Relaxed surfaces of MnBeB3 (Pmn21)

Miller indices refer to the conventional cell with roughly a = 2.9 Å, b = 5.6 Å, c = 4.8 Å. A slab's termination, or an adsorbate's site, needn't be the most stable one. Unless it was free, the lattice is the bulk crystal's, which may come from another functional.

A (101) slab (30 B, 10 Be and 10 Mn atoms), relaxed in r2SCAN with the first 18 atoms held:
50
Lattice="5.5355 0 0 0 5.6246 0 0 0 25.0556" pbc="T T F"
B 3.426 2.133 10.476
B 0.658 3.491 10.476
B 3.762 0.484 10.673
B 0.995 5.141 10.673
B 0.438 2.462 11.968
B 3.205 3.162 11.968
Be 0.721 0.685 12.134
Be 3.489 4.94 12.134
Mn 4.1 1.461 12.492
Mn 1.332 4.163 12.492
B 2.012 2.133 12.89
B 4.78 3.491 12.89
B 2.349 0.484 13.087
B 5.116 5.141 13.087
B 4.559 2.462 14.382
B 1.791 3.162 14.382
Be 4.843 0.685 14.548
Be 2.075 4.94 14.548
Be 3.54 0.671 7.241
Be 0.772 4.953 7.241
B 3.214 2.425 7.378
B 0.446 3.2 7.378
Mn 1.431 1.498 7.77
Mn 4.198 4.127 7.77
B 4.846 2.095 7.948
B 2.079 3.53 7.948
B 5.191 0.445 8.14
B 2.423 5.18 8.14
B 1.837 2.471 9.537
B 4.605 3.154 9.537
Be 2.137 0.674 9.704
Be 4.905 4.95 9.704
Mn 5.505 1.457 10.101
Mn 2.737 4.167 10.101
Mn 2.688 1.455 14.891
Mn 5.456 4.17 14.891
B 0.594 2.142 15.305
B 3.362 3.483 15.305
B 0.936 0.465 15.527
B 3.704 5.16 15.527
B 3.103 2.468 16.896
B 0.335 3.156 16.896
Be 3.383 0.703 17.07
Be 0.615 4.922 17.07
Mn 1.198 1.419 17.253
Mn 3.966 4.206 17.253
B 4.737 2.082 17.584
B 1.969 3.543 17.584
B 5.063 0.484 17.864
B 2.295 5.141 17.864

A (110) slab (30 B, 10 Be and 10 Mn atoms), relaxed in r2SCAN:
50
Lattice="4.7765 0 0 0 6.282 0 0 0 26.1623" pbc="T T F"
B 3.034 2.66 7.239
Be 2.288 0.901 7.439
B 1.391 2.648 7.361
Be 4.562 3.758 7.39
Mn 4.637 1.4 8.139
Mn 2.301 4.366 8.161
B 3.354 6.102 8.701
B 3.626 2.889 8.926
B 0.708 3.165 9.041
B 1.528 6.26 9.023
Be 3.936 4.51 9.632
B 3.107 1.308 9.663
B 1.059 4.71 9.708
B 1.241 1.545 9.758
Mn 4.699 0.074 10.571
Mn 2.284 3.115 10.569
B 3.626 1.585 11.366
B 3.454 4.855 11.415
B 0.681 1.879 11.491
Be 1.57 5.011 11.548
Be 3.952 3.182 12.147
B 3.066 0.043 12.154
B 1.06 3.347 12.241
B 1.235 0.339 12.295
Mn 2.281 1.853 13.06
Mn 4.67 5.104 13.103
B 3.623 0.337 13.868
B 3.448 3.61 13.921
B 0.678 0.632 14.008
Be 1.564 3.775 14.015
Be 3.958 1.946 14.615
B 1.066 2.102 14.747
B 3.069 5.078 14.671
B 1.238 5.372 14.796
Mn 2.311 0.601 15.591
Mn 4.672 3.843 15.593
B 3.629 5.412 16.405
B 3.447 2.247 16.454
Be 1.547 2.448 16.53
B 0.718 5.649 16.5
B 3.916 0.697 17.139
B 3.096 3.792 17.121
B 1.238 4.068 17.236
B 0.965 0.856 17.462
Mn 4.689 2.591 18.001
Mn 2.249 5.557 18.024
Be 4.676 6.056 18.723
Be 2.173 3.199 18.772
B 3.779 4.309 18.801
B 0.645 4.297 18.924

A (010) slab (36 B, 12 Be and 12 Mn atoms), relaxed in r2SCAN with the first 30 atoms held:
60
Lattice="4.7765 0 0 0 5.5954 0 0 0 31.1538" pbc="T T F"
Be 4.043 0 11.596
Be 4.043 2.798 11.596
B 1.153 0 11.797
B 1.153 2.798 11.797
B 3.541 1.399 12.765
B 3.541 4.197 12.765
Be 1.655 1.399 12.966
Be 1.655 4.197 12.966
Mn 4.751 0 13.742
Mn 4.751 2.798 13.742
B 3.151 1.399 14.414
B 3.151 4.197 14.414
B 1.326 1.399 14.743
B 1.326 4.197 14.743
B 3.715 0 15.443
B 3.715 2.798 15.443
B 0.763 0 15.772
B 0.763 2.798 15.772
Mn 2.363 1.399 16.444
Mn 2.363 4.197 16.444
Be 4.043 0 17.22
Be 4.043 2.798 17.22
B 1.153 0 17.421
B 1.153 2.798 17.421
B 3.541 1.399 18.389
B 3.541 4.197 18.389
Be 1.655 1.399 18.59
Be 1.655 4.197 18.59
Mn 4.751 0 19.367
Mn 4.751 2.798 19.367
B 3.664 1.399 7.226
Be 2.341 0.098 7.71
Be 2.341 2.699 7.71
Mn 4.704 0.026 8.19
Mn 4.704 2.772 8.19
B 1.425 4.197 8.774
B 3.235 4.197 8.807
B 3.265 1.399 8.95
B 1.326 1.399 9.018
B 3.75 2.841 9.851
B 3.75 5.552 9.851
B 0.786 2.808 10.13
B 0.786 5.585 10.13
Mn 2.362 1.399 10.829
Mn 2.371 4.197 10.795
B 3.173 1.399 20.051
B 3.165 4.197 20.058
B 1.333 1.399 20.354
B 1.331 4.197 20.368
B 3.753 0.019 21.139
B 3.753 2.778 21.139
B 0.773 0.021 21.364
B 0.773 2.777 21.364
Mn 2.326 1.399 22.001
Mn 2.307 4.197 22.046
Be 4.059 2.977 22.993
Be 4.059 5.416 22.993
B 1.281 0.108 23.069
B 1.281 2.69 23.069
B 0.737 4.197 23.462

A (111) slab (30 B, 10 Be and 10 Mn atoms), relaxed in r2SCAN with the first 18 atoms held:
50
Lattice="5.5355 0 0 1.414 6.1208 0 0 0 24.9554" pbc="T T F"
B 4.84 2.76 10.625
Be 6.317 5.637 11.036
Mn 4.16 4.783 11.059
B 2.072 4.008 11.16
Be 2.135 0.776 11.577
B 2.409 5.446 11.992
B 1.852 2.474 12.125
Mn 5.514 1.348 12.212
B 3.762 0.215 12.373
B 4.619 3.118 12.401
B 3.426 1.808 12.843
Mn 2.746 3.831 13.278
Be 4.903 4.685 13.255
B 6.194 3.056 13.379
Be 2.135 5.944 13.795
B 6.53 4.494 14.21
B 0.438 1.522 14.344
Mn 4.1 0.396 14.43
B 1.172 2.114 7.735
Be 4.762 2.068 7.787
B 4.59 4.054 7.887
Mn 2.805 3.275 7.999
B 2.537 1.249 8.138
B 6.254 3.665 8.241
B 1.815 4.937 8.194
Be 0.673 0.557 8.563
B 3.468 5.017 8.781
Mn 5.557 5.669 8.84
Be 3.562 1.713 9.573
B 2.348 0.309 9.684
B 3.252 3.474 9.923
Mn 1.4 2.266 10.004
B 5.214 1.154 10.112
B 6.015 4.065 10.152
B 3.199 2.162 14.625
B 3.764 5.42 14.595
B 1.996 0.882 15.098
Be 3.582 3.752 15.36
Mn 1.366 2.902 15.541
B 4.77 2.078 15.573
Be 6.129 4.887 16.038
B 4.515 0.453 16.598
B 5.033 3.469 16.583
B 2.323 4.49 16.611
Mn 4.019 5.523 16.608
B 1.806 1.253 17.037
B 2.057 6.077 17.027
Be 3.129 2.918 17.298
Mn 5.26 1.835 17.602
B 3.411 1.096 17.725
